Relaxed surfaces of HfGeS3 (Pnma)

Miller indices refer to the conventional cell with roughly a = 9.0 Å, b = 3.6 Å, c = 13.7 Å. A slab's termination, or an adsorbate's site, needn't be the most stable one. Unless it was free, the lattice is the bulk crystal's, which may come from another functional.

A (001) slab (4 Ge, 4 Hf and 12 S atoms), relaxed in r2SCAN+rVV10:
20
Lattice="3.6085 0 0 0 9.2854 0 0 0 27.7274" pbc="T T F"
S 2.706 6.589 7.502
Ge 0.902 5.214 8.403
S 0.902 0.203 8.876
Hf 2.706 7.88 9.643
S 2.706 3.078 10.388
S 0.902 6.314 10.534
Hf 0.902 1.451 11.113
S 2.706 9.135 11.892
Ge 2.706 4.014 12.673
S 0.902 2.548 13.384
S 0.902 7.191 14.343
Ge 2.706 8.657 15.054
S 2.706 4.492 15.836
Hf 0.902 6.094 16.614
S 0.902 1.671 17.194
S 2.706 7.721 17.34
Hf 2.706 3.238 18.084
S 0.902 4.846 18.851
Ge 0.902 0.572 19.324
S 2.706 1.947 20.225

A (103) slab (12 Ge, 12 Hf and 36 S atoms), relaxed in r2SCAN+rVV10 with the first 32 atoms held:
60
Lattice="3.6085 0 0 0 31.051 0 0 0 30.749" pbc="T T F"
Hf 0.902 1.003 12.531
S 2.706 2.778 12.546
S 2.706 30.261 12.557
S 0.902 14.988 12.681
S 2.706 18.229 12.698
S 2.706 11.914 12.764
S 0.902 21.152 13.948
S 0.902 27.467 13.882
S 2.706 24.393 13.965
S 0.902 5.552 14.101
Hf 2.706 7.327 14.115
S 0.902 9.119 14.089
S 0.902 1.018 15.044
Ge 2.706 2.652 15.01
Ge 2.706 28.436 15.198
Hf 2.706 22.246 15.347
Hf 0.902 25.465 15.402
Ge 0.902 19.275 15.551
Ge 0.902 14.008 15.739
S 2.706 15.642 15.705
Hf 0.902 9.333 16.634
S 2.706 11.108 16.648
S 2.706 7.541 16.66
S 0.902 23.318 16.784
S 2.706 26.559 16.801
S 2.706 20.244 16.867
S 0.902 4.746 17.985
S 2.706 1.672 18.068
S 0.902 29.482 18.051
S 0.902 13.882 18.203
Hf 2.706 15.657 18.218
S 0.902 17.45 18.192
S 2.706 29.867 7.492
Ge 0.902 28.261 7.732
S 2.706 16.066 9.839
S 0.902 19.219 9.837
S 0.902 12.82 9.85
S 0.902 0.825 9.976
Hf 2.706 30.091 10.005
S 0.902 28.3 10.114
Hf 2.706 13.937 11.234
Ge 2.706 20.11 11.216
Hf 0.902 17.153 11.254
Ge 0.902 10.983 11.446
S 2.706 7.271 11.595
Ge 0.902 5.632 11.696
Ge 2.706 11.028 19.053
S 0.902 9.389 19.154
Ge 2.706 5.677 19.303
Hf 0.902 2.723 19.515
Ge 0.902 27.601 19.533
Hf 2.706 30.558 19.495
S 2.706 19.411 20.635
Hf 0.902 17.62 20.744
S 2.706 15.835 20.773
S 0.902 0.594 20.91
S 2.706 3.84 20.899
S 2.706 28.492 20.912
Ge 2.706 19.45 23.017
S 0.902 17.844 23.257

A (102) slab (8 Ge, 8 Hf and 24 S atoms), relaxed in r2SCAN+rVV10 with the first 20 atoms held:
40
Lattice="3.6085 0 0 0 23.0884 0 0 0 29.3095" pbc="T T F"
S 0.902 12.872 12.525
S 2.706 22.083 12.775
Ge 0.902 5.523 13.017
Hf 0.902 0.763 13.067
S 2.706 16.058 13.117
S 2.706 7.137 13.274
S 2.706 2.508 13.397
S 0.902 19.097 13.582
Ge 0.902 10.74 13.769
Hf 2.706 13.7 14.096
Hf 0.902 16.857 14.721
Ge 2.706 19.817 15.049
S 2.706 11.46 15.235
S 0.902 4.961 15.42
S 0.902 0.332 15.543
S 0.902 14.499 15.7
Ge 2.706 1.946 15.8
Hf 2.706 6.706 15.75
S 0.902 8.474 16.043
S 2.706 17.685 16.292
Ge 0.902 20.978 7.669
S 2.706 22.602 7.722
S 0.902 20.588 10.02
Hf 2.706 22.369 10.234
S 0.902 1.044 10.522
S 0.902 20.362 18.071
S 2.706 6.462 18.29
Hf 0.902 8.228 18.572
S 2.706 0.335 18.655
S 2.706 9.99 18.869
S 0.902 3.378 19.013
Ge 0.902 18.202 19.105
Hf 2.706 21.077 19.719
Hf 0.902 1.148 20.239
Ge 2.706 4.102 20.457
S 2.706 18.765 20.658
S 0.902 7.85 21.074
Ge 2.706 9.47 21.208
S 0.902 21.919 21.295
S 2.706 2.057 21.772

A (101) slab (8 Ge, 8 Hf and 24 S atoms), relaxed in r2SCAN+rVV10:
40
Lattice="3.6085 0 0 0 16.5656 0 0 0 31.8119" pbc="T T F"
Ge 0.902 15.991 7.585
S 2.706 0.911 8.241
S 0.902 6.567 9.516
S 0.902 14.732 9.621
Ge 0.902 4.185 10.084
Hf 2.706 16.299 10.488
S 2.706 9.444 11.05
S 0.902 1.307 11.324
Hf 2.706 6.913 11.254
S 2.706 4.407 11.682
S 0.902 12.187 12.595
Hf 0.902 9.696 12.823
S 2.706 15.25 12.793
S 0.902 7.143 13.033
Hf 0.902 0.254 13.664
Ge 2.706 12.317 14.224
S 2.706 1.787 14.546
S 2.706 9.907 14.601
Ge 0.902 4.763 15.181
S 0.902 15.58 15.84
S 2.706 6.19 15.972
Ge 2.706 0.441 16.631
S 0.902 11.863 17.211
S 0.902 3.418 17.266
Ge 0.902 9.453 17.588
Hf 2.706 4.951 18.148
S 2.706 14.627 18.779
S 0.902 6.52 19.019
Hf 2.706 12.074 18.989
S 2.706 9.583 19.217
S 0.902 0.797 20.13
S 2.706 3.898 20.488
Hf 0.902 14.857 20.558
S 0.902 12.326 20.762
Hf 0.902 5.471 21.324
Ge 2.706 1.019 21.728
S 2.706 7.038 22.191
S 2.706 15.203 22.296
S 0.902 4.294 23.571
Ge 2.706 5.779 24.227

A (100) slab (8 Ge, 8 Hf and 24 S atoms), relaxed in r2SCAN+rVV10:
40
Lattice="3.6085 0 0 0 13.7186 0 0 0 36.99" pbc="T T F"
Ge 0.902 2.303 7.601
S 0.902 0.055 8.431
S 2.706 3.06 9.032
Hf 2.706 0.741 10.091
S 2.706 12.214 11.269
S 0.902 1.496 11.692
Ge 0.902 4.621 12.235
Hf 0.902 12.941 12.914
S 0.902 6.906 13.138
S 2.706 3.884 13.673
S 0.902 10.743 14.091
S 2.706 0.038 14.498
Hf 2.706 6.173 14.747
Ge 2.706 11.534 15.524
S 2.706 8.346 16.071
S 0.902 5.347 16.347
Ge 0.902 2.166 16.752
Hf 0.902 7.521 17.666
S 0.902 13.613 17.722
S 2.706 2.911 18.202
S 0.902 9.771 18.788
Hf 2.706 0.662 19.324
S 2.706 6.754 19.268
Ge 2.706 9.025 20.238
S 2.706 12.207 20.643
S 0.902 1.486 20.919
Ge 0.902 4.675 21.465
Hf 0.902 13.032 22.243
S 0.902 6.897 22.492
S 2.706 3.884 22.899
S 0.902 10.743 23.317
S 2.706 0.046 23.852
Hf 2.706 6.082 24.076
Ge 2.706 11.48 24.755
S 2.706 8.356 25.298
S 0.902 5.355 25.721
Hf 0.902 7.6 26.899
S 0.902 9.919 27.958
S 2.706 6.914 28.559
Ge 2.706 9.162 29.389
